Relaxed structures: Pnma PtSi(011) on Cmcm Ta3N5(001)

2 cells of PtSi(011) on 4 of Ta3N5(001), with [100] along [1-10]; the film is strained by +4.4% and −2.4% in the plane and −0.5% along its normal. The learned potential PET-MAD placed the film on the substrate, for up to three pairs of terminations. DFT then relaxed up to 6 Å on each side of the interface, with the rest of the substrate held and the rest of the film rigid, and the same atoms of each slab alone.

The interface (100 N, 32 Pt, 32 Si and 60 Ta atoms), relaxed in r2SCAN+rVV10:
224
Lattice="-1.937 5.1202 0 -13.5591 -5.1202 0 0 0 50.4" pbc="T T F"
N -11.625 -3.101 6.725
N -9.688 2.02 6.725
N -5.814 2.02 6.725
N -1.94 2.02 6.725
Ta -13.562 -3.659 6.991
Ta -11.625 1.461 6.991
Ta -7.751 1.461 6.991
Ta -3.877 1.461 6.991
N -11.624 -0.303 7.448
N -7.75 -0.303 7.448
N -3.876 -0.303 7.448
N -1.939 4.817 7.448
Ta -11.623 -1.88 8.551
Ta -7.749 -1.88 8.551
Ta -5.812 3.241 8.551
Ta -1.938 3.241 8.551
N -13.56 -2.613 8.661
N -9.686 -2.613 8.661
N -7.749 2.507 8.661
N -3.875 2.507 8.661
N -11.621 -0.463 10.059
N -7.747 -0.463 10.059
N -3.873 -0.463 10.059
N -1.935 4.658 10.059
N -11.623 -3.133 10.462
N -9.686 1.987 10.462
N -5.812 1.987 10.462
N -1.938 1.987 10.462
Ta -13.557 -3.74 10.66
Ta -11.62 1.381 10.66
Ta -7.745 1.38 10.66
Ta -3.872 1.381 10.66
Ta -11.622 -1.369 11.872
Ta -7.748 -1.369 11.872
Ta -3.874 -1.369 11.872
Ta -1.937 3.752 11.872
N -13.559 -1.963 12.012
N -9.685 -1.963 12.012
N -5.811 -1.963 12.012
N -3.874 3.158 12.012
N -13.559 -4.639 12.48
N -11.622 0.482 12.48
N -7.748 0.482 12.48
N -3.874 0.482 12.48
Ta -13.559 -3.104 13.824
Ta -9.685 -3.104 13.824
N -11.622 -2.426 13.824
N -7.748 -2.426 13.824
Ta -7.748 2.016 13.824
Ta -3.874 2.016 13.824
N -5.811 2.694 13.824
N -1.937 2.694 13.824
N -13.559 -4.639 15.168
N -11.622 0.482 15.168
N -7.748 0.482 15.168
N -3.874 0.482 15.168
N -13.559 -1.963 15.635
N -9.685 -1.963 15.635
N -5.811 -1.963 15.635
N -3.874 3.158 15.635
Ta -11.622 -1.369 15.775
Ta -7.748 -1.369 15.775
Ta -3.874 -1.369 15.775
Ta -1.937 3.752 15.775
Ta -13.559 -3.752 17.009
Ta -11.622 1.368 17.009
Ta -7.748 1.368 17.009
Ta -3.874 1.368 17.009
N -11.622 -3.158 17.148
N -9.685 1.963 17.148
N -5.811 1.963 17.148
N -1.937 1.963 17.148
N -11.622 -0.482 17.616
N -7.748 -0.482 17.616
N -3.874 -0.482 17.616
N -1.937 4.639 17.616
N -13.559 -2.694 18.96
N -9.685 -2.694 18.96
Ta -11.622 -2.016 18.96
Ta -7.748 -2.016 18.96
N -7.748 2.426 18.96
N -3.874 2.426 18.96
Ta -5.811 3.104 18.96
Ta -1.937 3.104 18.96
N -11.622 -0.482 20.304
N -7.748 -0.482 20.304
N -3.874 -0.482 20.304
N -1.937 4.639 20.304
N -11.622 -3.158 20.771
N -9.685 1.963 20.771
N -5.811 1.963 20.771
N -1.937 1.963 20.771
Ta -13.559 -3.752 20.911
Ta -11.622 1.368 20.911
Ta -7.748 1.368 20.911
Ta -3.874 1.368 20.911
Ta -11.622 -1.369 22.145
Ta -7.748 -1.369 22.145
Ta -3.874 -1.369 22.145
Ta -1.937 3.752 22.145
N -13.559 -1.963 22.285
N -9.685 -1.963 22.285
N -5.811 -1.963 22.285
N -3.874 3.158 22.285
N -13.559 -4.639 22.752
N -11.622 0.482 22.752
N -7.748 0.482 22.752
N -3.874 0.482 22.752
Ta -13.559 -3.104 24.096
Ta -9.685 -3.104 24.096
N -11.622 -2.426 24.096
N -7.748 -2.426 24.096
Ta -7.748 2.016 24.096
Ta -3.874 2.016 24.096
N -5.811 2.694 24.096
N -1.937 2.694 24.096
N -13.559 -4.639 25.44
N -11.622 0.482 25.44
N -7.748 0.482 25.44
N -3.874 0.482 25.44
N -13.559 -1.963 25.907
N -9.685 -1.963 25.907
N -5.811 -1.963 25.907
N -3.874 3.158 25.907
Ta -11.622 -1.369 26.047
Ta -7.748 -1.369 26.047
Ta -3.874 -1.369 26.047
Ta -1.937 3.752 26.047
Ta -13.603 -3.752 27.247
Ta -11.611 1.404 27.257
Ta -7.728 1.415 27.266
Ta -3.864 1.364 27.255
N -11.631 -3.138 27.416
N -5.803 1.944 27.421
N -1.936 1.953 27.392
N -9.695 2.019 27.478
N -3.852 -0.499 27.869
N -11.603 -0.448 27.924
N -7.758 -0.417 27.948
N -1.944 4.633 27.873
N -13.577 -2.728 29.24
N -9.721 -2.695 29.229
Ta -11.641 -2.001 29.154
N -7.746 2.538 29.225
Ta -7.843 -1.935 29.274
N -3.832 2.377 29.259
Ta -5.761 3.138 29.277
Ta -1.93 3.18 29.288
N -3.737 -0.507 30.496
N -1.88 4.594 30.574
N -11.77 -0.593 30.779
N -8.157 -0.421 30.909
N -9.748 2.029 30.947
Ta -13.501 -3.864 30.979
N -11.579 -3.209 30.953
Ta -3.809 1.218 30.996
Ta -7.892 1.475 30.953
Ta -11.599 1.307 31.096
N -5.799 1.859 31.114
N -1.893 1.907 31.165
Si -11.804 -1.786 32.063
Si -8.582 -0.51 32.678
Si -1.962 2.523 32.822
Si -5.674 1.767 32.878
Pt -13.303 -2.878 33.566
Pt -10.145 -2.02 33.655
Pt -10.665 0.733 33.667
Pt -7.899 1.735 33.67
Pt -3.996 3.466 33.724
Pt -6.322 -0.545 33.777
Pt -3.639 0.707 33.751
Pt -14.808 -0.531 33.902
Si -12.987 0.892 34.523
Si -7.902 -2.24 34.627
Si -4.327 -1.544 34.618
Si -1.3 0.545 34.605
Si -10.682 -0.362 35.749
Si -13.849 -2.114 35.765
Si -7.041 0.313 35.845
Si -3.896 2.323 35.82
Pt -9.052 1.375 36.535
Pt -11.482 -2.433 36.557
Pt -4.691 0.191 36.619
Pt -2.295 4.011 36.68
Pt -8.638 -1.398 36.905
Pt -12.998 -0.052 36.922
Pt -1.886 1.22 36.897
Pt -6.263 2.522 36.855
Si -13.083 -4.054 37.685
Si -9.425 -3.517 37.7
Si -6.302 -1.552 37.718
Si -2.668 -0.921 37.711
Si -12.049 -1.573 38.835
Si -8.944 0.419 38.823
Si -5.269 0.987 38.835
Si -2.164 2.979 38.823
Pt -9.716 -1.733 39.697
Pt -14.07 -0.485 39.688
Pt -2.936 0.827 39.697
Pt -7.291 2.076 39.688
Pt -13.647 -3.232 39.894
Pt -6.868 -0.672 39.894
Pt -11.228 0.605 39.893
Pt -4.449 3.165 39.893
Si -11.307 -3.455 40.762
Si -7.68 -2.8 40.763
Si -4.527 -0.895 40.762
Si -0.9 -0.24 40.763
Si -13.981 -1.53 41.96
Si -10.343 -0.9 41.966
Si -7.201 1.03 41.96
Si -3.564 1.66 41.966
Pt -8.002 -1.147 42.702
Pt -12.388 0.199 42.701
Pt -1.222 1.413 42.702
Pt -5.608 2.759 42.701
Pt -11.939 -2.593 42.886
Pt -5.159 -0.033 42.886
Pt -9.52 1.245 42.886
Pt -2.741 3.805 42.886
Si -12.724 -4.777 43.688
Si -9.616 -2.755 43.698
Si -5.944 -2.217 43.688
Si -2.836 -0.194 43.698

The strained slab of Pnma PtSi(011) alone (32 Pt and 32 Si atoms), relaxed in r2SCAN+rVV10:
64
Lattice="-1.937 5.1202 0 -13.5591 -5.1202 0 0 0 24" pbc="T T F"
Si -12.39 -0.868 6.465
Si -8.733 -0.293 6.464
Si -5.61 1.692 6.465
Si -1.953 2.267 6.464
Pt -13.169 -3.013 7.42
Pt -6.39 -0.453 7.42
Pt -10.738 0.8 7.417
Pt -3.958 3.36 7.417
Pt -10.399 -1.945 7.591
Pt -14.732 -0.73 7.589
Pt -3.619 0.615 7.591
Pt -7.953 1.83 7.589
Si -11.153 -4.143 8.262
Si -8.036 -2.141 8.262
Si -4.373 -1.582 8.262
Si -1.256 0.419 8.262
Si -13.86 -2.162 9.498
Si -10.694 -0.296 9.496
Si -7.08 0.398 9.498
Si -3.914 2.264 9.496
Pt -11.519 -2.383 10.401
Pt -4.74 0.177 10.401
Pt -9.086 1.419 10.39
Pt -2.307 3.979 10.39
Pt -8.677 -1.37 10.568
Pt -13.061 -0.022 10.562
Pt -1.897 1.19 10.568
Pt -6.282 2.538 10.562
Si -13.122 -4.067 11.419
Si -9.465 -3.499 11.42
Si -6.343 -1.507 11.419
Si -2.685 -0.939 11.42
Si -12.084 -1.565 12.569
Si -8.98 0.427 12.557
Si -5.305 0.995 12.569
Si -2.2 2.987 12.557
Pt -9.752 -1.725 13.431
Pt -14.106 -0.476 13.422
Pt -2.972 0.835 13.431
Pt -7.327 2.084 13.422
Pt -13.683 -3.224 13.629
Pt -6.903 -0.664 13.629
Pt -11.264 0.613 13.628
Pt -4.485 3.173 13.628
Si -11.342 -3.447 14.496
Si -7.716 -2.792 14.497
Si -4.563 -0.887 14.496
Si -0.936 -0.232 14.497
Si -14.016 -1.522 15.695
Si -10.379 -0.892 15.701
Si -7.237 1.038 15.695
Si -3.599 1.668 15.701
Pt -8.037 -1.139 16.436
Pt -12.424 0.207 16.435
Pt -1.258 1.421 16.436
Pt -5.644 2.767 16.435
Pt -11.974 -2.585 16.62
Pt -5.195 -0.025 16.62
Pt -9.556 1.253 16.62
Pt -2.777 3.813 16.62
Si -12.76 -4.769 17.422
Si -9.652 -2.746 17.433
Si -5.98 -2.209 17.422
Si -2.872 -0.186 17.433
